Relaxed surfaces of Zr2Sc3Bi3 (P63/mcm)

Miller indices refer to the conventional cell with roughly a = 8.7 Å, c = 5.9 Å. A slab's termination, or an adsorbate's site, needn't be the most stable one. Unless it was free, the lattice is the bulk crystal's, which may come from another functional.

A (10-10) slab (12 Bi, 12 Sc and 8 Zr atoms), relaxed in r2SCAN+rVV10 with the first 12 atoms held:
32
Lattice="5.9008 0 0 0 8.6601 0 0 0 28.0831" pbc="T T F"
Bi 1.475 2.68 12.142
Bi 4.426 5.98 12.142
Zr 0 0 12.5
Zr 2.95 0 12.5
Sc 4.426 3.224 13.083
Sc 1.475 5.437 13.083
Bi 4.426 1.03 15
Sc 1.475 2.117 15
Sc 4.426 6.543 15
Bi 1.475 7.63 15
Sc 4.426 3.224 16.916
Sc 1.475 5.437 16.916
Bi 1.475 2.939 7.252
Bi 4.426 5.721 7.252
Sc 4.426 2.773 7.572
Sc 1.475 5.887 7.572
Sc 1.475 1.2 9.56
Sc 4.426 7.46 9.56
Zr 0 4.33 9.897
Zr 2.95 4.33 9.897
Bi 4.426 1.613 10.268
Bi 1.475 7.047 10.268
Zr 0 0 17.599
Zr 2.95 0 17.599
Bi 1.475 2.687 17.771
Bi 4.426 5.973 17.771
Zr 0 4.33 19.855
Zr 2.95 4.33 19.855
Bi 4.426 1.661 20.213
Bi 1.475 6.999 20.213
Sc 1.475 1.258 20.326
Sc 4.426 7.402 20.326

A (10-10) slab (12 Bi, 12 Sc and 8 Zr atoms), relaxed in r2SCAN+rVV10:
32
Lattice="5.9008 0 0 0 8.6601 0 0 0 28.2148" pbc="T T F"
Bi 1.475 2.61 7.301
Bi 4.426 6.05 7.301
Zr 0 0 7.945
Zr 2.95 0 7.945
Sc 4.426 3.29 8.464
Sc 1.475 5.37 8.464
Sc 1.475 2.125 10.312
Sc 4.426 6.535 10.312
Bi 4.426 1.056 10.38
Bi 1.475 7.604 10.38
Sc 4.426 3.229 12.3
Sc 1.475 5.431 12.3
Zr 0 0 12.876
Zr 2.95 0 12.876
Bi 1.475 2.675 13.195
Bi 4.426 5.986 13.195
Bi 4.426 1.655 15.02
Bi 1.475 7.005 15.02
Zr 0 4.33 15.338
Zr 2.95 4.33 15.338
Sc 1.475 1.101 15.915
Sc 4.426 7.559 15.915
Bi 1.475 3.274 17.834
Bi 4.426 5.386 17.834
Sc 4.426 2.205 17.903
Sc 1.475 6.455 17.903
Sc 1.475 1.04 19.75
Sc 4.426 7.62 19.75
Zr 0 4.33 20.27
Zr 2.95 4.33 20.27
Bi 4.426 1.72 20.913
Bi 1.475 6.94 20.913

A (0001) slab (12 Bi, 12 Sc and 8 Zr atoms), relaxed in r2SCAN+rVV10:
32
Lattice="8.6601 0 0 -4.33 7.4998 0 0 0 26.8017" pbc="T T F"
Zr 0 5 7.727
Bi 3.292 0.099 8.664
Bi 6.929 2.802 8.664
Bi 2.77 4.6 8.664
Sc 1.114 2.054 9.199
Sc -3.108 5.508 9.199
Sc 1.994 7.438 9.199
Zr 4.33 2.5 10.358
Zr 0 5 10.428
Sc -1.12 1.959 11.867
Sc 3.193 5.551 11.867
Sc -2.074 7.49 11.867
Bi 5.347 0.028 11.96
Bi 1.681 2.856 11.96
Bi 5.963 4.616 11.96
Zr 4.33 2.5 13.439
Zr 0 5 13.362
Bi -1.633 2.883 14.842
Bi 2.649 4.644 14.842
Bi -1.016 7.472 14.842
Sc 6.404 0.01 14.934
Sc 1.137 1.949 14.934
Sc 5.45 5.541 14.934
Zr 4.33 2.5 16.374
Zr 0 5 16.444
Sc 2.336 0.062 17.602
Sc 7.438 1.992 17.602
Sc 3.216 5.446 17.602
Bi 1.561 2.9 18.137
Bi -2.599 4.698 18.137
Bi 1.038 7.401 18.137
Zr 4.33 2.5 19.074

A (10-12) slab (24 Bi, 24 Sc and 16 Zr atoms), relaxed in r2SCAN+rVV10:
64
Lattice="8.6601 0 0 0 16.1186 0 0 0 25.329" pbc="T T F"
Bi 1.612 5.188 7.315
Bi 2.718 13.247 7.315
Bi 5.313 2.537 8.161
Zr 0.113 7.705 8.195
Bi 7.677 10.597 8.161
Zr 4.217 15.764 8.195
Sc 7.669 4.329 8.275
Sc 5.321 12.388 8.275
Sc 2.331 2.787 8.766
Sc 1.999 10.846 8.766
Zr 4.271 5.43 8.971
Zr 0.059 13.489 8.971
Bi 1.496 0.063 9.377
Bi 2.834 8.123 9.377
Sc 7.397 0.92 9.526
Sc 5.594 8.98 9.526
Bi 6.977 6.413 10.19
Bi 6.013 14.472 10.19
Sc 1.162 5.624 10.493
Sc 3.168 13.683 10.493
Zr 4.29 0.919 10.775
Zr 0.04 8.978 10.775
Sc 6.391 3.732 11.262
Sc 6.599 11.792 11.262
Bi 3.302 3.797 11.354
Bi 1.028 11.856 11.354
Zr 4.367 6.676 11.714
Zr 8.623 14.735 11.714
Sc 1.041 2.021 11.954
Sc 3.289 10.081 11.954
Bi 6.942 1.099 12.469
Bi 6.049 9.158 12.469
Bi 1.718 7.542 12.86
Bi 2.612 15.601 12.86
Sc 7.619 6.62 13.375
Sc 5.371 14.679 13.375
Zr 4.293 1.965 13.615
Zr 0.037 10.025 13.615
Bi 5.358 4.844 13.975
Bi 7.632 12.903 13.975
Sc 2.269 4.909 14.066
Sc 2.061 12.968 14.066
Zr 4.37 7.722 14.554
Zr 8.621 15.781 14.554
Sc 7.498 3.017 14.836
Sc 5.492 11.076 14.836
Bi 1.683 2.228 15.139
Bi 2.647 10.288 15.139
Sc 1.264 7.721 15.803
Sc 3.066 15.78 15.803
Bi 5.826 0.518 15.952
Bi 7.164 8.578 15.952
Zr 4.389 3.211 16.358
Zr 8.601 11.27 16.358
Sc 6.329 5.854 16.563
Sc 6.661 13.914 16.563
Zr 8.547 0.936 17.134
Sc 0.991 4.312 17.054
Zr 4.443 8.996 17.134
Sc 3.339 12.371 17.054
Bi 3.347 6.104 17.168
Bi 0.983 14.163 17.168
Bi 7.048 3.453 18.014
Bi 5.942 11.513 18.014

A (11-22) slab (30 Bi, 30 Sc and 20 Zr atoms), relaxed in r2SCAN+rVV10:
80
Lattice="10.4793 0 0 0 14.9997 0 0 0 26.0305" pbc="T T F"
Bi 6.816 0 7.379
Bi 6.315 4.61 7.676
Bi 6.315 10.39 7.676
Sc 1.81 2.005 7.803
Sc 1.81 12.995 7.803
Zr 8.478 2.464 8.145
Bi 0.243 4.59 8.089
Bi 0.243 10.409 8.089
Zr 8.478 12.535 8.145
Zr 3.35 4.802 8.195
Zr 3.35 10.198 8.195
Sc 6.042 7.5 8.384
Bi 10.31 0 8.577
Sc 0.411 7.5 8.665
Sc 5.048 1.914 8.757
Sc 5.048 13.086 8.757
Bi 3.273 7.5 9.654
Sc 8.469 5.532 9.911
Sc 8.469 9.467 9.911
Sc 7.638 0 10.426
Bi 2.824 2.872 10.414
Bi 2.824 12.128 10.414
Zr 10.226 2.504 10.482
Zr 10.226 12.495 10.482
Sc 2.337 0 10.623
Zr 4.98 5.029 10.564
Zr 4.98 9.971 10.564
Bi 7.166 2.854 10.846
Bi 7.166 12.145 10.846
Sc 1.516 5.602 11.181
Sc 1.516 9.398 11.181
Bi 6.711 7.5 11.269
Bi 10.198 0 12.29
Sc 4.927 1.89 12.46
Sc 4.927 13.109 12.46
Bi 9.68 4.633 12.678
Bi 9.68 10.367 12.678
Sc 3.996 7.5 12.947
Zr 1.406 2.492 13.015
Zr 6.645 4.981 13.015
Zr 6.645 10.019 13.015
Zr 1.406 12.508 13.015
Sc 9.295 7.5 13.084
Bi 3.61 4.633 13.352
Bi 3.61 10.367 13.352
Sc 8.364 1.89 13.57
Sc 8.364 13.109 13.57
Bi 3.093 0 13.74
Sc 1.296 5.602 14.85
Bi 6.579 7.5 14.761
Sc 1.296 9.398 14.85
Bi 6.125 2.854 15.185
Bi 6.125 12.145 15.185
Sc 0.474 0 15.407
Zr 3.065 2.504 15.548
Zr 8.311 5.029 15.467
Zr 8.311 9.971 15.467
Zr 3.065 12.495 15.548
Sc 5.653 0 15.605
Bi 10.467 2.872 15.617
Bi 10.467 12.128 15.617
Sc 4.822 5.532 16.12
Sc 4.822 9.467 16.12
Bi 10.018 7.5 16.376
Sc 8.242 1.914 17.274
Sc 8.242 13.086 17.274
Sc 2.401 7.5 17.366
Bi 2.981 0 17.453
Sc 7.249 7.5 17.646
Zr 9.941 4.802 17.835
Zr 9.941 10.198 17.835
Zr 4.813 2.464 17.885
Bi 2.569 4.59 17.941
Bi 2.569 10.409 17.941
Zr 4.813 12.535 17.885
Sc 1.002 2.005 18.227
Sc 1.002 12.995 18.227
Bi 6.976 4.61 18.355
Bi 6.976 10.39 18.355
Bi 6.475 0 18.652
